Relaxed surfaces of MoAs (Pnma)

Miller indices refer to the conventional cell with roughly a = 6.0 Å, b = 3.4 Å, c = 6.3 Å. A slab's termination, or an adsorbate's site, needn't be the most stable one. Unless it was free, the lattice is the bulk crystal's, which may come from another functional.

A (101) slab (12 As and 12 Mo atoms), relaxed in PBEsol:
24
Lattice="3.3305 0 0 0 8.7379 0 0 0 26.6156" pbc="T T F"
As 0.833 7.543 7.318
As 0.833 2.629 7.771
Mo 2.498 0.573 8.131
Mo 0.833 5.125 8.331
Mo 2.498 3.403 9.581
Mo 0.833 7.911 9.835
As 2.498 5.905 10.011
As 2.498 0.949 10.584
As 0.833 3.128 11.628
As 0.833 6.849 12.258
Mo 2.498 4.864 12.461
Mo 0.833 0.613 12.558
Mo 2.498 7.535 14.058
Mo 0.833 3.284 14.154
As 2.498 1.3 14.358
As 2.498 5.02 14.987
As 0.833 7.199 16.031
As 0.833 2.243 16.605
Mo 2.498 0.237 16.781
Mo 0.833 4.745 17.034
Mo 2.498 3.023 18.284
Mo 0.833 7.575 18.485
As 2.498 5.519 18.844
As 2.498 0.605 19.298

A (011) slab (16 As and 16 Mo atoms), relaxed in PBEsol:
32
Lattice="5.9664 0 0 0 7.2003 0 0 0 25.3109" pbc="T T F"
As 4.112 0.77 7.203
As 4.838 4.37 7.203
Mo 5.928 2.115 8.262
Mo 3.022 5.715 8.262
Mo 3.107 2.985 8.528
Mo 5.843 6.585 8.528
As 1.928 0.771 9.039
As 1.056 4.372 9.039
As 4.851 2.882 10.334
As 4.098 6.482 10.334
Mo 0.115 0.713 10.94
Mo 2.868 4.313 10.94
Mo 3.027 1.425 11.36
Mo 5.923 5.026 11.36
As 1.133 2.876 12.134
As 1.85 6.476 12.134
As 4.833 1.243 13.177
As 4.116 4.844 13.177
Mo 2.94 2.694 13.951
Mo 0.043 6.294 13.951
Mo 5.852 3.406 14.371
Mo 3.098 7.006 14.371
As 1.115 1.238 14.977
As 1.868 4.838 14.977
As 4.039 3.348 16.272
As 4.911 6.948 16.272
Mo 2.859 1.135 16.783
Mo 0.124 4.735 16.783
Mo 0.039 2.005 17.049
Mo 2.944 5.605 17.049
As 1.854 3.349 18.108
As 1.129 6.95 18.108

A (210) slab (20 As and 20 Mo atoms), relaxed in PBEsol:
40
Lattice="6.3837 0 0 0 8.9424 0 0 0 25.1438" pbc="T T F"
As 3.827 3.815 7.244
As 5.748 8.286 7.244
Mo 4.446 1.454 7.903
Mo 5.13 5.925 7.903
As 2.466 0.245 8.624
As 0.726 4.717 8.624
Mo 2.149 2.709 8.862
Mo 1.043 7.18 8.862
As 6.144 2.005 9.511
As 3.431 6.477 9.511
Mo 4.444 4.001 9.718
Mo 5.131 8.472 9.718
Mo 1.166 0.581 10.984
Mo 2.026 5.053 10.984
As 2.813 2.64 11.202
As 0.379 7.111 11.202
As 5.987 4.369 11.715
As 3.589 8.84 11.715
Mo 5.227 1.938 11.963
Mo 4.349 6.409 11.963
Mo 1.157 3.024 13.181
Mo 2.035 7.495 13.181
As 0.397 0.593 13.429
As 2.795 5.064 13.429
As 3.57 2.322 13.942
As 6.005 6.793 13.942
Mo 5.218 4.38 14.16
Mo 4.358 8.852 14.16
Mo 1.939 0.961 15.426
Mo 1.252 5.432 15.426
As 0.239 2.956 15.633
As 2.952 7.427 15.633
Mo 4.235 2.252 16.282
Mo 5.341 6.724 16.282
As 5.658 0.245 16.52
As 3.918 4.716 16.52
Mo 1.938 3.508 17.241
Mo 1.254 7.979 17.241
As 2.556 1.147 17.899
As 0.635 5.618 17.899

A (111) slab (16 As and 16 Mo atoms), relaxed in PBEsol:
32
Lattice="6.833 0 0 1.6233 7.0149 0 0 0 24.8883" pbc="T T F"
Mo 1.97 6.052 7.835
As 6.364 6.672 7.944
As 6.206 3.06 8.284
As 2.142 3.697 8.254
Mo 4.441 4.848 8.517
As 2.045 0.463 8.733
Mo 3.937 2.104 8.841
Mo 6.452 0.706 9.648
Mo 7.267 5.051 9.839
Mo 2.941 3.711 10.842
As 4.834 5.547 10.796
As 7.406 2.796 11.112
As 4.643 1.847 11.164
Mo 2.277 0.943 11.318
As 2.052 6.146 11.48
Mo 6.516 6.565 12.308
Mo 5.526 3.848 12.581
As 3.158 4.267 13.408
Mo 1.31 2.455 13.57
As 5.777 1.551 13.724
As 3.013 0.602 13.776
Mo 2.269 6.702 14.047
As 7.209 4.866 14.092
Mo 4.776 5.362 15.049
Mo 3.967 2.692 15.241
Mo 6.482 1.294 16.047
As 1.541 2.935 16.155
Mo 7.602 5.565 16.372
As 4.214 0.339 16.605
As 3.068 6.716 16.634
As 5.679 3.741 16.945
Mo 3.239 4.361 17.053

A (211) slab (20 As and 20 Mo atoms), relaxed in PBEsol:
40
Lattice="7.2003 0 0 -3.0811 8.3949 0 0 0 24.2751" pbc="T T F"
As 6.116 0.934 7.277
As 2.319 0.528 7.635
As -0.657 5.847 7.881
Mo 1.957 3.029 8.008
Mo -0.344 3.299 8.038
Mo 4.314 7.305 8.033
As 2.674 5.422 8.145
Mo 1.393 7.593 8.247
As 4.445 3.053 9.34
Mo 5.825 0.973 9.816
Mo 0.636 5.135 9.959
Mo 4.953 5.521 10
As 0.761 2.537 10.091
Mo 2.97 1.201 10.214
As -2.206 8.11 10.206
As 1.285 7.513 10.709
As 2.816 5.14 11.427
Mo 4.243 3.069 11.886
As -0.795 4.626 11.96
Mo -0.889 7.139 12.068
Mo 3.467 7.574 12.207
As 6.455 1.691 12.315
Mo 1.417 3.249 12.389
As 2.843 1.178 12.848
As 1.294 7.2 13.566
Mo 2.689 5.116 14.061
As -2.415 6.602 14.069
As 4.898 3.78 14.184
Mo 0.707 0.797 14.276
Mo 5.023 1.182 14.316
Mo -0.165 5.345 14.459
As 1.215 3.265 14.935
Mo 1.186 7.119 16.028
As 2.986 0.896 16.13
Mo 6.004 3.019 16.237
Mo -1.735 7.408 16.242
Mo 3.703 3.289 16.267
As 6.316 0.47 16.394
As 3.341 5.79 16.64
As -0.456 5.383 16.998

A (212) slab (24 As and 24 Mo atoms), relaxed in PBEsol:
48
Lattice="8.7379 0 0 4.074 7.9605 0 0 0 26.0516" pbc="T T F"
As 1.152 1.693 7.512
Mo 7.879 0.251 7.788
As 5.769 1.532 7.791
Mo 3.436 1.12 8.499
As 6.99 6.659 8.798
Mo 9.447 7.117 8.82
Mo 7.889 2.488 9.123
As 9.669 4.37 9.233
As 3.271 6.234 9.246
Mo 0.825 0.252 9.616
As 5.929 4.026 9.843
Mo 3.44 3.917 10.169
Mo 5.246 1.622 10.397
As 2.75 1.557 10.796
Mo 7.953 5.333 10.946
As 7.811 1.192 11.215
As 9.763 7.148 11.226
Mo 9.522 3.098 11.462
As 5.984 6.846 11.682
Mo 3.489 6.682 11.926
Mo 5.311 4.497 12.295
As 2.815 4.304 12.535
Mo 3.873 0.21 12.749
As 5.628 2.01 12.977
As 7.774 3.964 13.075
Mo 9.529 5.764 13.303
As 1.849 1.669 13.516
Mo 8.09 1.476 13.757
Mo 5.249 7.252 14.126
As 11.492 7.089 14.37
Mo 3.88 2.876 14.59
As 5.59 4.782 14.837
As 7.712 6.786 14.825
Mo 5.448 0.641 15.106
As 10.652 4.417 15.256
Mo 8.156 4.351 15.654
Mo 1.224 2.056 15.882
As 7.472 1.948 16.209
Mo 3.839 5.721 16.436
As 3.733 1.603 16.818
As 5.467 7.7 16.806
Mo 5.513 3.486 16.929
Mo 8.029 6.817 17.232
As 10.486 7.275 17.254
Mo 9.966 4.854 17.552
As 7.633 4.442 18.261
Mo 5.523 5.723 18.264
As 3.512 4.28 18.539

A (203) slab (24 As and 24 Mo atoms), relaxed in PBEsol:
48
Lattice="3.3305 0 0 0 21.9862 0 0 0 26.4492" pbc="T T F"
As 0.833 19.311 7.361
As 0.833 15.512 7.584
Mo 2.498 17.395 8.03
Mo 2.498 20.396 8.906
As 0.833 10.923 9.032
Mo 0.833 13.442 9.118
As 0.833 7.164 9.278
Mo 2.498 9.027 9.809
Mo 0.833 16.426 9.982
As 2.498 18.351 10.326
As 0.833 2.474 10.399
As 2.498 14.533 10.612
Mo 0.833 4.967 10.691
Mo 2.498 12.01 10.698
As 0.833 20.789 10.766
Mo 2.498 0.691 11.276
Mo 0.833 7.988 11.696
Mo 2.498 3.485 12.17
As 2.498 6.04 12.203
As 2.498 9.834 12.196
Mo 0.833 18.422 12.298
As 0.833 15.919 12.581
As 0.833 12.18 12.755
Mo 2.498 14.033 13.225
Mo 0.833 21.375 13.224
As 2.498 1.242 13.694
As 2.498 19.489 13.868
As 0.833 7.382 14.246
Mo 2.498 16.986 14.151
As 0.833 3.587 14.254
Mo 0.833 9.937 14.279
Mo 2.498 5.434 14.753
Mo 0.833 12.731 15.174
As 2.498 14.619 15.683
Mo 0.833 1.412 15.751
Mo 2.498 8.454 15.758
As 0.833 20.875 15.837
As 2.498 10.948 16.05
As 0.833 17.056 16.123
Mo 2.498 18.982 16.467
Mo 0.833 4.394 16.64
As 2.498 6.258 17.171
Mo 2.498 21.966 17.331
As 2.498 2.499 17.417
Mo 0.833 15.012 17.543
Mo 0.833 18.013 18.42
As 2.498 19.896 18.865
As 2.498 16.097 19.088
